Relaxed surfaces of EuHBr (P4/nmm)

Miller indices refer to the conventional cell with roughly a = 4.1 Å, c = 7.0 Å. A slab's termination, or an adsorbate's site, needn't be the most stable one. Unless it was free, the lattice is the bulk crystal's, which may come from another functional.

A (001) slab (4 Br, 4 Eu and 4 H atoms, net moment 28 μB), relaxed in r2SCAN:
12
Lattice="4.1381 0 0 0 4.1381 0 0 0 27.7646" pbc="T T F"
Br 3.104 3.104 7.655
Eu 1.035 1.035 8.929
H 3.104 1.035 10.256
H 1.035 3.104 10.256
Eu 3.104 3.104 11.583
Br 1.035 1.035 12.76
Br 3.104 3.104 15.005
Eu 1.035 1.035 16.181
H 3.104 1.035 17.509
H 1.035 3.104 17.509
Eu 3.104 3.104 18.835
Br 1.035 1.035 20.11

A (111) slab (8 Br, 8 Eu and 8 H atoms, net moment 56 μB), relaxed in r2SCAN:
24
Lattice="5.8522 0 0 2.9261 7.839 0 0 0 25.3187" pbc="T T F"
Br 2.926 1.813 7.856
Eu 5.852 0.872 8.101
H 4.216 6.858 8.693
H 7.488 6.858 8.693
Br 5.852 3.927 8.932
Eu 2.926 4.992 9.44
Eu 5.852 7.406 10.362
Br 5.852 0.752 11.008
H 4.383 5.668 11.301
H 7.322 5.668 11.301
Br 2.926 2.784 11.692
Eu 5.852 3.882 12.128
Eu 2.926 6.335 13.19
Br 5.852 7.433 13.626
H 4.396 4.549 14.018
H 7.309 4.549 14.018
Br 5.852 1.625 14.311
Eu 2.926 2.811 14.957
Eu 5.852 5.225 15.878
Br 2.926 6.29 16.387
H 1.29 3.359 16.626
H 4.562 3.359 16.626
Eu 5.852 1.506 17.217
Br 2.926 0.565 17.463

A (100) slab (8 Br, 8 Eu and 8 H atoms, net moment 56 μB), relaxed in r2SCAN:
24
Lattice="4.1381 0 0 0 7.2725 0 0 0 29.9434" pbc="T T F"
Br 3.104 4.695 7.57
H 1.035 0.462 7.738
Eu 3.104 1.612 7.971
Eu 1.035 5.946 9.606
H 3.104 0.063 9.745
Br 1.035 2.632 9.983
H 1.035 0.003 11.842
Br 3.104 4.889 11.819
Eu 3.104 1.251 11.918
Br 1.035 2.539 13.926
Eu 1.035 5.91 13.922
H 3.104 7.266 13.978
H 1.035 0.007 15.965
Eu 3.104 1.363 16.021
Br 3.104 4.733 16.018
Eu 1.035 6.021 18.025
Br 1.035 2.383 18.124
H 3.104 7.269 18.102
Br 3.104 4.64 19.96
H 1.035 7.209 20.199
Eu 3.104 1.326 20.338
Eu 1.035 5.66 21.972
H 3.104 6.811 22.205
Br 1.035 2.578 22.373

A (213) slab (16 Br, 16 Eu and 16 H atoms, net moment 112 μB), relaxed in r2SCAN:
48
Lattice="9.2531 0 0 -1.8506 9.1494 0 0 0 26.4923" pbc="T T F"
Br 4.225 7.38 7.677
H 6.947 1.415 7.852
Eu 6.798 8.857 8.148
H 0.246 1.81 8.54
Br 1.302 4.894 8.467
Eu 7.92 3.435 8.591
Br 0.447 8.598 9.098
Eu 5.082 0.805 9.33
H 3.483 2.555 9.261
Eu 4.115 4.762 9.812
Br 6.97 6.167 9.777
H 5.987 3.1 9.921
Eu 1.489 2.108 10.575
H -0.496 3.626 10.758
Br 7.835 0.525 10.856
Eu 0.466 5.844 11.311
Br 3.228 7.345 11.332
H 2.356 4.255 11.417
H 5.086 4.792 12.128
Br 4.174 1.634 12.195
Eu 6.924 3.147 12.275
Eu 6.016 6.961 12.812
Br -0.473 8.439 12.832
H 7.842 5.337 12.866
H 1.411 5.893 13.626
Br 0.473 2.791 13.66
Eu 3.237 4.268 13.68
Eu 2.329 8.083 14.218
Br 6.93 0.446 14.297
H 4.167 6.438 14.364
H 6.897 6.975 15.075
Br 6.026 3.885 15.16
Eu -0.466 5.385 15.182
Br 3.269 1.556 15.636
H 0.496 7.604 15.734
Eu -1.489 9.121 15.917
H 3.266 8.129 16.572
Br 2.283 5.063 16.715
Eu 5.138 6.468 16.68
Eu 6.021 1.276 17.162
H 5.77 8.675 17.231
Br -0.447 2.632 17.395
Eu 1.333 7.794 17.901
H 1.605 0.27 17.952
Br 7.951 6.335 18.025
Eu 2.455 2.372 18.345
H 4.157 0.665 18.64
Br 5.028 3.85 18.815

A (212) slab (14 Br, 14 Eu and 14 H atoms, net moment 98 μB), relaxed in r2SCAN:
42
Lattice="8.3674 0 0 -2.0465 9.0239 0 0 0 26.8136" pbc="T T F"
Br 4.113 0.566 7.807
H 6.204 2.941 8.145
Eu 7.175 5.022 8.304
H 5.031 5.266 9.032
Br -1.442 7.886 8.975
Eu 3.936 3.218 9.234
Br 1.681 5.406 9.189
Eu 6.799 0.988 9.5
H 3.749 8.011 10.003
Eu 1.555 8.401 10.616
H 4.816 1.574 10.701
Br 1.596 1.833 10.842
Br 7.011 3.888 10.998
Eu 4.931 6.389 11.163
H 3.825 4.182 11.445
H 2.724 6.771 12.161
Eu 1.607 4.612 12.386
Br 7.027 0.193 12.504
Br -0.471 6.992 12.587
Eu 4.953 2.526 12.918
H 3.764 0.383 12.976
H 2.738 2.989 13.837
Eu 1.549 0.846 13.896
Br 4.926 5.404 14.227
Br -0.525 3.179 14.31
Eu 2.849 7.784 14.428
H 1.731 5.625 14.653
H 0.631 8.214 15.369
Eu -0.475 6.007 15.651
Br 5.812 8.508 15.816
Br 4.906 1.539 15.971
H 1.686 1.798 16.113
Eu 2.9 3.995 16.198
H 0.707 4.385 16.811
Eu -0.297 2.384 17.314
Eu 2.567 0.155 17.58
Br 2.775 6.99 17.624
Br 5.898 4.51 17.838
H -0.575 7.131 17.782
Eu 5.648 7.375 18.51
H 0.298 0.431 18.668
Br 2.389 2.806 19.007
